Relaxed surfaces of W3TeS5 (Pnma)

Miller indices refer to the conventional cell with roughly a = 13.6 Å, b = 9.7 Å, c = 5.6 Å. A slab's termination, or an adsorbate's site, needn't be the most stable one. Unless it was free, the lattice is the bulk crystal's, which may come from another functional.

A (100) slab (20 S, 4 Te and 12 W atoms), relaxed in r2SCAN:
36
Lattice="5.5964 0 0 0 9.6931 0 0 0 25.6569" pbc="T T F"
Te 2.283 7.27 7.369
S 2.267 0.859 7.843
S 2.267 3.988 7.843
S 5.075 5.599 7.799
S 5.075 8.941 7.799
S 5.056 2.423 7.938
W 3.221 5.621 9.331
W 0.367 7.27 9.302
W 3.221 8.918 9.331
W 0.424 0.778 9.405
W 3.166 2.423 9.438
W 0.424 4.068 9.405
S 2.262 7.27 10.798
S 2.276 0.754 10.942
S 2.276 4.093 10.942
S 5.063 5.701 10.894
S 5.063 8.839 10.894
Te 5.082 2.423 11.369
Te 0.514 7.27 14.288
S 3.32 5.6 14.715
S 3.32 8.939 14.715
S 0.533 0.854 14.763
S 0.533 3.992 14.763
S 3.335 2.423 14.859
W 2.43 7.27 16.219
W 2.376 0.775 16.326
W 2.376 4.072 16.326
W 5.172 5.625 16.252
W 5.172 8.915 16.252
W 5.229 2.423 16.355
S 0.54 7.27 17.719
S 3.33 5.706 17.814
S 3.33 8.834 17.814
S 0.521 0.752 17.858
S 0.521 4.094 17.858
Te 3.313 2.423 18.288
